Relaxed point defects in SrBa3Ga2Sb2O12 (Pn-3m)

Each is one defect in a periodic cell, named by the atoms that it adds and removes. Nearby atoms may have rearranged, and its site needn't be the most stable one. Unless it was free, the lattice is the bulk crystal's, which may come from another functional.

One interstitial Ga atom (Ba12Ga9O48Sb8Sr4, charge +3), loosely relaxed in r2SCAN:
81
Lattice="8.0131 8.0131 0 8.0131 0 -8.0131 0 8.0131 -8.0131" pbc="T T T"
Ga 10.021 10.012 -15.941
O 8.074 8.068 -13.998
O 11.965 11.959 -13.998
Ba 14.025 14.022 -14.015
Sr 10.018 10.013 -13.333
Ga 12.05 15.996 -12.071
O 7.984 6.006 -11.99
O 6.011 7.978 -11.991
Sb 7.988 7.983 -11.989
O 10.006 8.012 -11.958
O 8.017 10.001 -11.958
O 12.019 10.027 -11.958
O 10.031 12.016 -11.96
Sb 12.048 12.044 -11.989
O 14.027 12.048 -11.991
O 12.054 14.022 -11.992
Sr 6.012 6.006 -10.056
O 8.029 3.988 -10.002
Ba 10.023 6.006 -10.038
O 3.996 8.024 -10.002
O 7.971 7.966 -10.009
O 12.065 7.967 -9.994
Ba 6.011 10.019 -10.039
Ba 14.025 10.009 -10.039
O 7.972 12.061 -9.994
O 12.067 12.061 -10.009
Ba 10.013 14.021 -10.038
Ba 10.019 10.015 -9.92
O 8.162 1.998 -8.011
O 10.019 3.858 -8.009
O 6.01 3.997 -8.044
Sb 7.948 4.07 -8.026
O 4.005 6.005 -8.043
O 8.021 6.009 -8.044
O 12.031 6.014 -8.041
Sb 4.077 7.943 -8.026
O 6.015 8.016 -8.042
Ga 8.031 8.027 -8.017
O 10.032 8.028 -7.984
Sb 12.02 8.013 -8.015
O 14.019 8.003 -8.04
O 2.007 8.154 -8.013
O 3.866 10.014 -8.011
O 8.033 10.028 -7.983
O 12.004 10 -7.983
O 6.018 12.027 -8.042
Sb 8.017 12.017 -8.016
O 10.005 12.001 -7.983
Ga 12.005 12.001 -8.017
O 8.006 14.016 -8.042
Sr 10.018 10.014 -6.116
Ba 6.02 1.997 -6.003
O 8.077 3.941 -6.046
O 4.02 4.016 -6.028
Ba 2.001 6.016 -6.003
Ba 6.013 6.007 -6.009
Ba 10.021 5.998 -6.003
O 8.004 7.999 -6.03
O 12.031 8.001 -6.038
O 3.946 8.073 -6.047
Ba 6.003 10.017 -6.003
O 8.006 12.027 -6.039
O 4.016 2.016 -4.121
O 2.02 4.012 -4.123
Sb 4.035 4.031 -4.05
Sb 7.988 7.984 -4.052
O 10.004 8.002 -4.121
O 8.009 9.999 -4.124
Ga 7.986 12.047 -4.06
O 6.014 4.036 -3.995
Ga 7.983 4.036 -3.967
O 4.04 6.01 -3.996
O 7.983 6.005 -3.996
Ga 4.04 7.979 -3.967
O 6.009 7.979 -3.997
Ba 2.004 2.003 -2.53
O 4.001 3.997 -2.041
Sr 6.013 6.008 -2.04
O 8.022 8.018 -2.043
Ga 4.108 4.104 -0.015
Ga 7.915 7.913 -0.015

One interstitial Ga atom (Ba12Ga9O48Sb8Sr4, charge +1), loosely relaxed in r2SCAN:
81
Lattice="8.0131 8.0131 0 8.0131 0 -8.0131 0 8.0131 -8.0131" pbc="T T T"
Ga 12.034 12.032 -16.011
Ga 8.659 8.656 -15.398
Ba 14.029 14.029 -13.969
O 12.054 12.051 -13.946
O 8.051 8.049 -13.828
Sr 10.276 10.273 -13.755
Ga 8.027 4.021 -12.005
O 8.028 6.045 -11.978
Ga 4.022 8.026 -12.005
O 6.045 8.026 -11.979
Ga 12.034 8.027 -12.007
O 10.052 8.084 -12.003
O 8.083 10.051 -12.004
O 12.056 10.087 -11.984
Ga 8.027 12.033 -12.006
O 10.09 12.052 -11.985
Sb 8.049 8.049 -11.897
Sb 12.088 12.087 -11.948
O 14.061 12.089 -11.946
O 12.089 14.059 -11.949
O 8.026 4.067 -9.981
Sr 6.032 6.032 -9.996
Ba 10.028 5.996 -10.031
O 4.071 8.024 -9.981
O 8.005 8.005 -9.961
O 12.044 7.967 -10.023
Ba 5.997 10.026 -10.032
Ba 10.059 10.058 -9.995
Ba 14.034 10.068 -10.007
O 7.971 12.039 -10.022
O 12.089 12.088 -9.974
Ba 10.07 14.032 -10.009
O 12.036 6.003 -8.05
O 6.005 12.031 -8.051
O 8.047 2.206 -7.994
Ga 4.023 4.021 -8
O 6.047 4.057 -8.002
Sb 8.051 4.135 -7.978
O 4.061 6.046 -8.001
O 8.009 6.07 -8.008
O 2.207 8.043 -7.999
Sb 4.135 8.049 -7.978
O 6.071 8.015 -8.002
Ga 8.026 8.025 -8.002
O 9.986 8.04 -7.996
Sb 11.922 8.004 -8.022
O 13.85 8.008 -8.002
O 8.046 9.983 -7.992
O 11.996 10.007 -7.996
Sb 8.006 11.919 -8.021
O 10.01 11.997 -7.994
O 8.01 13.847 -8.004
O 10.051 4.021 -7.946
O 4.018 10.049 -7.947
Ba 5.986 2.019 -5.992
O 3.969 3.966 -6.024
O 8.085 4.013 -5.977
Ba 2.022 5.983 -5.991
Ba 6 5.998 -6.001
Ba 10.059 6.028 -5.966
O 8.052 8.048 -6.039
O 11.987 8.03 -6.018
O 4.009 8.087 -5.978
Sr 10.023 10.022 -6.003
Ba 6.031 10.057 -5.966
O 8.03 11.987 -6.017
O 3.968 1.994 -4.05
O 1.994 3.965 -4.051
Sb 8.006 8.005 -4.103
Sb 3.967 3.967 -4.05
O 5.966 4 -4.014
O 4.001 5.966 -4.015
O 7.974 6.002 -3.995
O 6.003 7.97 -3.997
O 10.01 8.029 -4.02
O 8.029 10.009 -4.021
Sr 5.778 5.781 -2.24
O 8.006 8.005 -2.171
O 4.003 4.001 -2.052
Ba 2.026 2.025 -2.032
Ga 7.401 7.399 -0.6

One interstitial Ga atom (Ba12Ga9O48Sb8Sr4, charge +2, atomic moments summing to 0.9 μB), loosely relaxed in r2SCAN:
81
Lattice="8.0131 8.0131 0 8.0131 0 -8.0131 0 8.0131 -8.0131" pbc="T T T"
Ga 12.034 12.033 -16.011
Ga 8.693 8.691 -15.365
Ba 14.024 14.023 -13.958
O 8.024 8.022 -13.871
O 12.057 12.054 -13.948
Sr 10.293 10.29 -13.738
Ga 8.027 4.021 -12.005
O 8.031 6.051 -11.981
Ga 4.022 8.026 -12.005
O 6.052 8.029 -11.982
Ga 12.034 8.028 -12.006
O 10.043 8.085 -12.02
O 8.085 10.041 -12.021
O 12.058 10.088 -11.983
Ga 8.028 12.033 -12.006
O 10.09 12.055 -11.984
Sb 8.047 8.046 -11.909
Sb 12.091 12.09 -11.946
O 14.064 12.091 -11.945
O 12.092 14.063 -11.947
O 8.028 4.062 -9.977
Sr 6.041 6.041 -9.985
Ba 10.022 6 -10.026
O 4.064 8.027 -9.976
O 8.009 8.008 -9.969
O 12.061 7.966 -10.013
Ba 6.002 10.02 -10.025
Ba 10.053 10.053 -9.991
Ba 14.024 10.08 -10.015
O 7.968 12.057 -10.013
O 12.092 12.09 -9.973
Ba 10.081 14.021 -10.016
O 12.057 6.012 -8.055
O 6.014 12.053 -8.056
O 8.011 2.162 -8.025
Ga 4.023 4.021 -8
O 6.052 4.056 -8.001
Sb 8.048 4.121 -7.98
O 4.059 6.051 -8
O 8.013 6.061 -8.006
O 2.164 8.009 -8.026
Sb 4.123 8.047 -7.98
O 6.062 8.016 -8.003
Ga 8.026 8.024 -8.002
O 9.993 8.038 -7.997
Sb 11.933 8.006 -8.018
O 13.892 8.043 -7.976
O 8.043 9.991 -7.995
O 11.998 10.003 -7.998
Sb 8.009 11.931 -8.018
O 10.005 11.997 -7.997
O 8.045 13.89 -7.975
O 10.042 4 -7.941
O 3.998 10.041 -7.942
Ba 5.975 2.029 -5.983
O 3.966 3.964 -6.024
O 8.088 3.995 -5.986
Ba 2.031 5.972 -5.983
Ba 6.005 6.005 -6.008
Ba 10.051 6.033 -5.973
O 8.048 8.045 -6.032
O 11.992 8.025 -6.022
O 3.993 8.088 -5.986
Ba 6.036 10.048 -5.974
Sr 10.014 10.013 -6.012
O 8.026 11.99 -6.022
O 3.965 1.991 -4.052
O 1.992 3.963 -4.054
Sb 8.008 8.007 -4.093
Sb 3.964 3.963 -4.05
O 5.967 4 -4.014
O 4 5.966 -4.015
O 7.971 6.012 -3.978
O 6.013 7.968 -3.979
O 10.004 8.024 -4.017
O 8.025 10.002 -4.017
Sr 5.764 5.767 -2.257
O 8.032 8.031 -2.13
Ba 2.035 2.034 -2.043
O 4.002 4.001 -2.049
Ga 7.368 7.365 -0.632

One interstitial Sb atom (Ba12Ga8O48Sb9Sr4, charge +5), loosely relaxed in r2SCAN:
81
Lattice="8.0131 8.0131 0 8.0131 0 -8.0131 0 8.0131 -8.0131" pbc="T T T"
Sb 10.035 10.011 -15.504
O 8.243 8.229 -14.018
O 11.791 11.779 -14.024
Ba 14.027 14.021 -14.024
Sr 10.013 10.01 -12.862
O 6.021 7.97 -12.056
O 14.015 12.052 -12.056
O 12.061 14.008 -12.064
O 7.976 6.013 -12.049
Sb 7.976 7.97 -11.968
Sb 12.059 12.054 -11.968
Ga 12.081 7.95 -11.886
O 7.937 10.007 -11.851
O 10.023 12.09 -11.852
O 10.015 7.935 -11.846
O 12.092 10.016 -11.846
O 7.959 4.056 -10.059
Sr 6.013 6.003 -10.107
O 4.071 7.944 -10.068
Ba 10.02 5.998 -10.035
O 7.934 7.932 -9.991
O 12.108 7.923 -9.957
Ba 6.003 10.018 -10.039
Ba 14.035 10.012 -10.035
O 7.934 12.097 -9.965
O 12.101 12.099 -9.992
Ba 10.014 14.028 -10.041
Ba 10.018 10.013 -9.801
O 8.185 1.988 -8.206
O 10.032 3.843 -8.213
O 1.992 8.171 -8.228
O 3.855 10.029 -8.235
Sb 7.927 4.091 -8.104
Sb 4.1 7.919 -8.119
O 6.011 3.99 -8.003
O 3.996 6.007 -7.996
O 8.029 6.006 -8.004
O 12.021 6.013 -7.984
O 6.012 8.022 -7.999
Ga 8.037 8.033 -8.002
O 10.036 8.027 -7.987
Sb 12.023 8.01 -7.985
O 14.022 8.013 -7.988
O 8.032 10.032 -7.986
O 12.006 9.997 -7.988
O 6.017 12.018 -7.992
Sb 8.014 12.019 -7.99
O 10.001 12.001 -7.986
Ga 11.998 11.995 -8.002
O 8.017 14.017 -7.996
O 8.288 3.736 -6.161
O 3.712 8.309 -6.186
Sr 10.019 10.013 -6.058
Ba 6.019 2.004 -6.003
O 4.008 4.003 -6.039
Ba 2.007 6.014 -6.007
Ba 6.016 6.005 -6.023
Ba 10.014 6.003 -6.003
O 8.014 8.009 -6.04
O 12.016 8.02 -6.028
Ba 6.008 10.011 -6.009
O 8.02 12.015 -6.031
O 4.029 2.024 -4.093
O 2.027 4.026 -4.098
Sb 4.032 4.029 -4.075
O 6.029 4.046 -4.064
O 4.048 6.028 -4.072
O 7.973 5.991 -4.061
O 5.992 7.974 -4.069
Sb 7.992 7.987 -4.077
O 9.997 7.991 -4.096
Ga 12.037 7.996 -4.087
O 7.996 9.993 -4.102
Ga 8.002 12.03 -4.089
Ga 7.955 4.065 -3.889
Ba 2.003 2.003 -2.472
O 4.083 4.087 -2.076
Sr 6.015 6.007 -2.058
O 7.938 7.942 -2.077
Ga 4.144 4.141 -0.104
Ga 7.883 7.879 -0.101

One interstitial Sb atom (Ba12Ga8O48Sb9Sr4, charge +3), loosely relaxed in r2SCAN:
81
Lattice="8.0131 8.0131 0 8.0131 0 -8.0131 0 8.0131 -8.0131" pbc="T T T"
Sb 10.019 10.014 -15.419
O 8.139 8.134 -14.007
O 11.898 11.892 -14.007
Ba 14.026 14.023 -14.029
Sr 10.018 10.012 -12.811
O 7.973 6 -12.044
O 6.005 7.968 -12.045
Sb 7.963 7.958 -11.986
Sb 12.074 12.069 -11.986
O 14.032 12.059 -12.045
O 12.063 14.028 -12.047
O 10.004 7.912 -11.855
O 7.917 9.998 -11.855
O 12.121 10.028 -11.855
O 10.034 12.115 -11.855
O 7.943 4.075 -10.054
Sr 6.013 6.007 -10.085
O 4.08 7.937 -10.055
Ba 10.02 5.996 -10.039
O 7.936 7.93 -10.005
O 12.096 7.935 -9.981
Ba 6 10.015 -10.04
Ba 14.036 10.011 -10.038
O 7.939 12.092 -9.982
O 12.103 12.098 -10.006
Ba 10.015 14.03 -10.039
Ba 10.019 10.014 -9.785
O 8.139 2.005 -8.235
O 10.014 3.88 -8.235
O 2.009 8.134 -8.236
O 3.884 10.01 -8.237
Sb 7.935 4.084 -8.087
Sb 4.09 7.93 -8.088
O 6.004 4 -8.026
O 4.005 5.998 -8.024
O 8.019 6.015 -8.025
O 12.03 6.01 -8.012
O 6.021 8.014 -8.024
Ga 8.025 8.021 -8.018
O 10.035 8.025 -7.992
Sb 12.026 8.007 -8.007
O 14.023 8.002 -8.013
O 8.03 10.031 -7.993
O 12.008 9.997 -7.993
O 6.014 12.027 -8.014
Sb 8.012 12.022 -8.008
O 10.002 12.003 -7.992
Ga 12.011 12.007 -8.018
O 8.006 14.019 -8.013
O 8.142 3.877 -6.109
O 3.882 8.137 -6.111
Sr 10.019 10.015 -6.065
Ba 6.041 1.997 -6.012
O 4 3.995 -6.04
Ba 2.002 6.037 -6.014
Ba 6.014 6.007 -6.028
Ba 10.02 5.978 -6.014
O 8.024 8.019 -6.04
O 12.009 8.024 -6.039
Ba 5.982 10.015 -6.014
O 8.028 12.004 -6.04
O 4.021 2.022 -4.095
O 2.025 4.017 -4.097
Sb 4.031 4.026 -4.067
Sb 7.993 7.988 -4.068
O 9.998 7.998 -4.097
Ga 12.041 7.992 -4.071
O 8.003 9.994 -4.098
Ga 7.995 12.038 -4.071
O 6.017 4.044 -4.048
O 4.048 6.012 -4.049
O 7.977 6.002 -4.048
O 6.007 7.972 -4.048
Ga 7.951 4.069 -3.942
Ga 4.074 7.945 -3.941
Ba 2.005 2.003 -2.407
O 4.078 4.074 -2.073
Sr 6.013 6.008 -2.06
O 7.948 7.943 -2.074
Ga 4.117 4.113 -0.085
Ga 7.907 7.902 -0.085

One interstitial Sb atom (Ba12Ga8O48Sb9Sr4, charge +4, atomic moments summing to 0.8 μB), loosely relaxed in r2SCAN:
81
Lattice="8.0131 8.0131 0 8.0131 0 -8.0131 0 8.0131 -8.0131" pbc="T T T"
Sb 10.027 10.01 -15.509
O 8.199 8.189 -14.014
O 11.839 11.83 -14.016
Ba 14.026 14.021 -14.019
Sr 10.017 10.012 -12.875
O 12.059 14.013 -12.053
O 7.978 6.012 -12.046
O 6.018 7.971 -12.05
Sb 7.976 7.97 -11.98
Sb 12.061 12.056 -11.981
O 14.019 12.053 -12.048
O 7.939 10.007 -11.852
O 10.025 12.092 -11.853
O 10.014 7.935 -11.849
O 12.095 10.018 -11.849
O 7.956 4.062 -10.05
Sr 6.014 6.004 -10.104
O 4.073 7.944 -10.055
Ba 10.024 6.003 -10.038
O 7.935 7.931 -10.001
O 12.105 7.927 -9.963
Ba 6.009 10.021 -10.042
Ba 14.03 10.008 -10.039
O 7.936 12.096 -9.968
O 12.101 12.098 -10.002
Ba 10.011 14.024 -10.041
Ba 10.018 10.013 -9.789
O 8.17 1.992 -8.211
O 10.028 3.851 -8.214
O 1.995 8.162 -8.224
O 3.859 10.024 -8.228
Sb 7.927 4.092 -8.092
Sb 4.099 7.919 -8.1
O 6.008 3.996 -8.019
O 4.002 6.003 -8.014
O 8.024 6.01 -8.018
O 12.025 6.012 -7.994
O 6.016 8.017 -8.015
Ga 8.029 8.025 -8.013
O 10.033 8.021 -7.985
Sb 12.022 8.011 -7.993
O 14.021 8.008 -7.996
O 8.026 10.028 -7.985
O 12.011 10 -7.987
O 6.018 12.022 -8
Sb 8.016 12.017 -7.996
O 10.005 12.007 -7.985
Ga 12.007 12.003 -8.013
O 8.012 14.016 -8.001
O 3.787 8.233 -6.159
O 8.221 3.799 -6.143
Sr 10.019 10.014 -6.073
Ba 6.043 2.002 -6.004
O 4.008 4.002 -6.039
Ba 2.007 6.039 -6.007
Ba 6.013 6.006 -6.024
Ba 10.018 5.976 -6.005
O 8.016 8.01 -6.039
O 12.012 8.023 -6.029
Ba 5.98 10.013 -6.007
O 8.024 12.01 -6.032
O 4.027 2.021 -4.095
O 2.025 4.023 -4.099
Sb 4.035 4.031 -4.071
O 6.026 4.046 -4.053
O 4.048 6.024 -4.059
O 7.975 5.994 -4.052
O 5.996 7.972 -4.057
Sb 7.989 7.986 -4.07
O 9.999 7.993 -4.097
Ga 12.046 7.986 -4.078
O 7.998 9.995 -4.101
Ga 7.991 12.041 -4.08
Ga 7.959 4.061 -3.902
Ga 4.065 7.954 -3.892
Ba 2.003 2.002 -2.468
O 4.078 4.079 -2.074
Sr 6.014 6.007 -2.06
O 7.943 7.944 -2.073
Ga 4.139 4.135 -0.093
Ga 7.887 7.883 -0.091

O in place of one Ba atom (Ba11Ga8O49Sb8Sr4, charge -2), loosely relaxed in r2SCAN:
80
Lattice="8.0131 8.0131 0 8.0131 0 -8.0131 0 8.0131 -8.0131" pbc="T T T"
O 8.07 8.088 -14.006
Sr 10.046 10.002 -14.044
O 12.065 12.028 -14.022
Ba 14.015 14.042 -13.99
O 10.036 11.908 -12.196
O 12.026 10.033 -12.059
Ga 8.018 4.003 -11.984
O 8.03 6.032 -12.014
O 6.024 7.982 -11.998
Sb 8.023 8.023 -12.02
O 10.031 8.045 -12.015
O 8.039 9.99 -12.038
Sb 11.987 12.053 -11.982
O 12.072 14.018 -12.009
Ga 11.977 15.975 -11.956
O 13.999 12.061 -11.937
O 7.601 12.138 -10.424
O 8.036 4.061 -10.032
Sr 5.932 6.018 -10.016
Ba 10.041 6.018 -10.02
O 8 7.979 -10.016
O 12.07 8.007 -10.009
O 4.09 8.059 -10.009
Ba 6.028 10.02 -10.027
Ba 10.036 10.033 -10.012
Ba 14.034 10.01 -10.015
O 12.03 11.968 -10.005
O 8.829 12.372 -9.67
Sb 8.026 4.007 -8.054
O 6.04 4.05 -8.087
O 12.066 6.013 -8.067
O 8.045 10.086 -8.062
O 6.121 12.077 -8.062
Ga 8.096 15.955 -8.059
O 8.035 2.018 -8.05
O 10.019 3.978 -7.992
O 4.085 6.03 -8.02
O 8.024 6 -8.014
Sb 3.994 7.993 -8.047
O 6.014 8.004 -8.032
Ga 8.026 8.032 -8.009
O 10.047 8.037 -8.014
Sb 12.045 8.015 -8.015
O 14.033 7.97 -8.033
O 4.025 10.02 -7.982
O 12.037 9.995 -7.977
Ga 4.041 12.019 -8.014
Ga 11.964 12.076 -8.031
O 2.031 8.129 -7.933
Sb 8.121 12.075 -7.85
O 7.985 14.044 -7.779
O 10.084 11.896 -7.628
O 8.029 3.94 -6.08
Ba 6.017 1.986 -6.028
O 4.077 4.028 -6.002
Ba 6.009 6.029 -6.035
Ba 10.058 6.031 -6.005
Ba 2.064 6.053 -5.987
O 4.002 8.037 -6.028
O 12.01 8.011 -6.024
O 8.072 8.128 -6.027
Ba 6.017 10.014 -5.998
Sr 10.071 9.981 -5.966
O 7.986 11.952 -5.902
Ga 8.082 4.057 -4.203
O 8.001 6.048 -4.202
O 5.977 4.004 -4.087
O 10.03 8.107 -4.085
O 3.992 2.004 -4.049
O 2.043 3.987 -4.036
Sb 4.03 4.006 -4.023
O 4.043 6.015 -3.955
Ga 4.03 8.028 -4.011
O 6.041 7.993 -4.005
Sb 8.063 7.982 -3.988
O 8.034 9.992 -3.963
Ba 2.024 1.963 -2.005
O 4.055 4.013 -2.011
Sr 6.036 6.055 -2.007
O 7.948 7.945 -2.011

O in place of one Ba atom (Ba11Ga8O49Sb8Sr4, charge -1, atomic moments summing to 0.9 μB), loosely relaxed in r2SCAN:
80
Lattice="8.0131 8.0131 0 8.0131 0 -8.0131 0 8.0131 -8.0131" pbc="T T T"
Sr 10.061 9.998 -14.054
O 8.062 8.096 -14
O 12.06 12.024 -14.031
Ba 14.015 14.046 -13.985
O 10.035 11.911 -12.184
O 12.022 10.029 -12.059
Ga 8.018 3.996 -11.965
O 8.022 6.037 -12.005
O 6.027 7.993 -11.993
Sb 8.022 8.025 -12.013
O 10.026 8.057 -12.018
O 8.03 10.02 -12.016
Sb 11.992 12.05 -11.99
O 12.078 14.015 -12.022
O 13.998 12.052 -11.947
Ga 11.97 15.965 -11.948
O 7.747 12.109 -10.412
O 8.022 4.052 -10.04
Sr 5.931 6.017 -10.022
Ba 10.034 6.024 -10.028
O 8.006 8.002 -10.01
O 12.059 8.004 -10.007
O 4.092 8.053 -10.008
Ba 6.002 10.007 -10.011
Ba 10.063 10.018 -10.011
Ba 14.026 10 -10.02
O 12.019 11.972 -10.013
O 8.814 12.535 -9.686
O 8.031 2.013 -8.059
O 6.032 4.045 -8.088
Sb 8.019 4.001 -8.072
O 12.054 6.015 -8.062
O 8.047 10.119 -8.087
O 6.141 12.1 -8.084
Ga 8.098 15.978 -8.062
O 10.013 3.974 -8.008
O 4.08 6.026 -8.012
O 8.019 5.99 -8.029
Sb 3.992 7.989 -8.049
O 6.017 8.003 -8.032
Ga 8.022 8.008 -8.009
O 10.038 8.045 -8.007
Sb 12.039 8.017 -8.01
O 14.031 7.96 -8.033
O 4.026 10.018 -7.981
O 12.031 9.997 -7.98
Ga 4.012 12.018 -8.012
Ga 11.989 12.077 -8.048
O 2.029 8.126 -7.927
Sb 8.099 12.066 -7.788
O 8.022 14.031 -7.811
O 10.066 11.89 -7.703
O 8.026 3.935 -6.109
Ba 6.005 1.986 -6.034
O 4.055 4.017 -5.995
Ba 6.01 6.027 -6.039
Ba 10.058 6.033 -6.008
Ba 2.063 6.053 -5.977
O 4.002 8.032 -6.028
O 12.011 8.015 -6.02
O 8.063 8.109 -6.027
Ba 6.006 10.006 -5.988
Sr 10.084 9.971 -5.951
O 8.009 11.948 -5.87
Ga 8.102 4.046 -4.271
O 7.99 6.022 -4.165
O 10.027 8.091 -4.089
O 4.002 2.006 -4.039
O 2.046 3.987 -4.018
Sb 4.033 4.003 -4.01
O 6.003 4.022 -4.036
O 4.048 6.012 -3.955
Ga 4.028 8.029 -4.017
O 6.038 7.982 -3.999
Sb 8.061 7.97 -3.981
O 8.035 9.977 -3.963
Ba 2.03 1.949 -2.013
O 4.066 4.022 -2.001
Sr 5.98 6.083 -2.003
O 7.948 7.924 -2.006

O in place of one Sr atom (Ba12Ga8O49Sb8Sr3, charge -2), loosely relaxed in r2SCAN:
80
Lattice="8.0131 8.0131 0 8.0131 0 -8.0131 0 8.0131 -8.0131" pbc="T T T"
Ga 11.973 11.994 -15.963
O 7.952 7.875 -14.007
O 12.077 12.058 -13.988
Ba 14.014 14.002 -13.991
Ga 11.976 8.065 -12.053
Ga 8.061 12.011 -12.06
Ga 8.011 4.007 -11.974
Ga 4.026 8.015 -11.992
O 6.03 7.974 -11.971
Sb 8.044 8.044 -12.046
O 10.011 7.978 -11.985
O 7.955 10.027 -12.025
Sb 12.005 11.992 -12.022
O 14.027 12.046 -11.964
O 12.054 14.011 -11.978
O 7.996 6.008 -11.93
O 12.073 10.027 -11.95
O 10.042 12.066 -11.937
Ba 10.021 10.012 -10.056
Sr 6.004 6.032 -10.014
Ba 10.032 6.039 -10.023
O 4.047 7.971 -9.989
O 12.03 7.981 -10.003
O 8.007 8.053 -10.033
Ba 6.008 10.019 -10.011
Ba 14.007 10.008 -10.015
O 7.995 11.993 -9.984
O 12.082 12.054 -10.002
Ba 10.043 14.009 -10.005
O 8.005 3.984 -9.909
O 7.971 1.595 -8.347
O 10.041 4.234 -8.062
O 7.91 6.108 -8.105
O 4.008 10.017 -8.056
O 7.963 13.952 -8.052
Ga 4.031 4.01 -8
O 6.085 3.954 -7.964
O 4.106 5.999 -8.017
O 12.073 6.013 -8.007
O 2.037 7.863 -8.041
O 13.982 7.931 -8.026
Sb 3.983 8.033 -7.972
O 5.989 8.048 -8.017
Ga 8.003 8.039 -8.005
O 10.033 8.023 -7.967
Sb 12.022 7.998 -8.005
O 11.994 10.007 -7.992
O 6.033 11.998 -8.005
Sb 8.02 11.977 -7.996
O 10.011 12.005 -7.985
Ga 8.054 15.821 -7.964
Sb 8.075 4.171 -7.91
O 8.076 9.998 -7.937
O 8.408 2.362 -7.182
Ba 6.046 1.987 -6.007
O 3.968 3.958 -5.985
Ba 2.023 6.026 -5.98
Ba 5.978 6.049 -5.97
Ba 10.074 6.027 -5.958
O 4.047 7.983 -6.002
O 8.038 8.016 -5.971
O 12.008 8.064 -5.996
Ba 5.963 10.015 -5.987
Sr 10.026 10.009 -5.984
O 8.051 12.002 -6.003
O 7.998 4.377 -5.938
O 4.004 2.01 -3.998
O 2.01 3.965 -3.995
Sb 4.011 4.003 -3.985
O 5.994 4.035 -3.981
O 4.012 5.995 -3.987
O 6.007 7.993 -3.977
Sb 8.01 8.003 -3.982
O 10.021 8.056 -4.009
O 8.029 10.01 -4.007
O 7.993 6.024 -3.897
O 4.047 4.043 -2.001
Sr 6.001 6 -2.004
O 7.976 7.92 -2.031
Ba 2.016 1.996 -1.935

O in place of one Sr atom (Ba12Ga8O49Sb8Sr3, charge -4), loosely relaxed in r2SCAN:
80
Lattice="8.0131 8.0131 0 8.0131 0 -8.0131 0 8.0131 -8.0131" pbc="T T T"
Ga 11.931 11.945 -15.962
Ga 9.268 9.281 -14.757
Ba 14.065 14.083 -14.13
O 12.159 12.179 -14.014
O 8.031 8.047 -13.949
O 10.275 10.232 -13.766
Ga 11.927 8.075 -12.098
Ga 8.049 11.946 -12.093
Sb 11.965 11.983 -12.056
O 7.954 6.007 -12.027
O 5.992 7.964 -12.028
Sb 8.008 8.022 -11.997
Ga 15.957 11.994 -12.047
O 13.988 12.062 -11.984
O 12.033 14.005 -11.983
O 9.98 7.89 -11.93
O 7.882 9.994 -11.94
O 12.172 10.024 -11.858
O 10.004 12.176 -11.865
Sr 5.934 5.951 -10.074
Ba 10.009 5.965 -10.062
O 11.965 7.96 -10.052
Ba 5.949 10.023 -10.065
Ba 10.005 10.022 -10.112
O 7.938 11.98 -10.054
O 7.951 3.997 -10.019
O 3.983 7.965 -10.021
O 7.943 7.959 -10.023
Ba 14.065 9.911 -9.956
O 12.039 12.055 -10.033
Ba 9.892 14.082 -9.96
O 5.993 3.996 -8.056
O 9.981 4.095 -8.126
O 3.988 6.005 -8.062
O 7.938 6.004 -8.072
O 11.973 5.973 -8.068
O 5.99 7.955 -8.076
O 4.078 9.992 -8.133
O 5.954 11.983 -8.067
Ga 11.977 11.996 -8.066
O 7.954 13.858 -8.055
O 8.039 2.082 -7.974
Sb 8.009 4.031 -8.003
O 2.067 8.046 -7.978
Sb 4.016 8.021 -8.003
Ga 7.967 7.984 -8.043
O 9.959 8.009 -8.016
Sb 11.934 7.978 -8.049
O 13.839 7.98 -8.049
O 7.996 9.977 -8.014
O 11.908 9.996 -8.013
O 9.977 11.933 -8.017
Sb 7.961 11.953 -8.05
Ba 5.971 1.943 -6.069
Ba 1.927 5.99 -6.07
O 3.928 3.945 -6.037
O 7.891 4.095 -6.03
Ba 10.008 5.923 -5.999
Ba 5.954 5.966 -6.005
O 4.089 7.891 -6.033
O 7.99 8.006 -6.049
O 11.913 8.012 -6.031
Ba 5.899 10.023 -6.002
Sr 9.986 10.003 -6.026
O 7.997 11.932 -6.033
O 3.934 1.979 -4.069
O 1.964 3.946 -4.068
Sb 7.96 7.98 -4.073
O 9.979 8.016 -4.101
O 7.993 9.997 -4.101
Sb 3.972 3.988 -4.028
O 5.949 3.976 -4.042
O 3.965 5.963 -4.036
O 7.943 5.976 -4.038
O 5.959 7.959 -4.038
Ga 11.977 7.962 -4.031
O 7.965 7.983 -2.168
O 3.972 3.984 -2.055
Ba 1.928 1.944 -2.022
Sr 6.075 6.095 -1.915
